Relaxed crystal structures

NbFeCo2 (P4/mmm), relaxed in PBE:
{"group": "P4/mmm", "cell": {"a": 3.682, "c": 3.606}, "sites": [["Nb", "1a", 0, 0, 0], ["Fe", "1c", 0.5, 0.5, 0], ["Co", "2e", 0, 0.5, 0.5]]}
